Relaxed structures: Fm-3m Ar(100) on I41/a CaZnF4(001)

2 cells of Ar(100) on 1 of CaZnF4(001), with [010] along [100]; the film is strained by +1.2% and +1.2% in the plane and −1.7% along its normal. The learned potential PET-MAD placed the film on the substrate, for up to three pairs of terminations. DFT then relaxed up to 6 Å on each side of the interface, with the rest of the substrate held and the rest of the film rigid, and the same atoms of each slab alone.

The interface (Ar14Ca7F28Zn7), relaxed in r2SCAN+rVV10:
56
Lattice="5.2394 0 0 0 5.2394 0 0 0 50.4" pbc="T T F"
F 1.107 1.304 6.536
F 4.13 3.938 6.537
Zn 5.238 0.001 7.343
Ca 2.618 2.621 7.544
F 3.884 0.942 8.385
F 1.35 4.298 8.388
F 1.386 1.712 9.296
F 3.85 3.537 9.295
Ca 2.618 0.003 10.199
Zn 5.237 2.623 10.255
F 4.291 1.244 11.206
F 0.95 3.996 11.205
F 1.665 1.271 11.972
F 3.575 3.968 11.972
Ca 0 0 12.97
Zn 2.62 2.62 12.97
F 3.968 1.665 13.968
F 1.271 3.575 13.968
F 1.271 0.955 14.702
F 3.968 4.285 14.702
Zn 2.62 0 15.7
Ca 0 2.62 15.7
F 3.575 1.348 16.699
F 1.665 3.891 16.699
F 0.955 1.348 17.432
F 4.285 3.891 17.432
Zn 0 0 18.43
Ca 2.62 2.62 18.43
F 3.891 0.955 19.429
F 1.348 4.285 19.429
F 1.378 1.662 20.193
F 3.867 3.574 20.191
Zn 0.001 2.616 21.138
Ca 2.623 5.236 21.202
F 4.332 1.229 22.106
F 0.926 3.991 22.108
F 1.683 1.25 23.021
F 3.577 3.967 23.013
Ca 0.008 5.229 23.859
Zn 2.63 2.611 24.041
F 3.933 1.509 24.851
F 1.33 3.717 24.852
Ar 2.722 5.017 28.039
Ar 0.106 2.41 28.078
Ar 2.741 2.386 30.742
Ar 0.12 5.008 30.741
Ar 0.138 2.381 33.358
Ar 2.757 5.001 33.358
Ar 2.757 2.381 35.903
Ar 0.138 5.001 35.903
Ar 0.138 2.381 38.447
Ar 2.757 5.001 38.447
Ar 2.749 2.369 41.124
Ar 0.13 4.988 41.124
Ar 0.124 2.364 43.829
Ar 2.743 4.984 43.829

The strained slab of Fm-3m Ar(100) alone (Ar14), relaxed in r2SCAN+rVV10:
14
Lattice="5.2394 0 0 0 5.2394 0 0 0 30.24" pbc="T T F"
Ar 0.128 2.344 7.203
Ar 2.75 4.967 7.202
Ar 2.765 2.364 9.895
Ar 0.137 4.974 9.903
Ar 0.153 2.378 12.567
Ar 2.773 4.998 12.567
Ar 2.773 2.378 15.111
Ar 0.153 4.998 15.111
Ar 0.153 2.378 17.656
Ar 2.773 4.998 17.656
Ar 2.764 2.366 20.334
Ar 0.145 4.986 20.334
Ar 0.139 2.362 23.038
Ar 2.759 4.981 23.038
